Relaxed crystal structures

SmCo2Si2 (I4/mmm), relaxed in r2SCAN:
{"group": "I4/mmm", "cell": {"a": 3.889, "c": 9.85}, "sites": [["Sm", "2a", 0, 0, 0], ["Co", "4d", 0, 0.5, 0.25], ["Si", "4e", 0, 0, 0.3679]]}
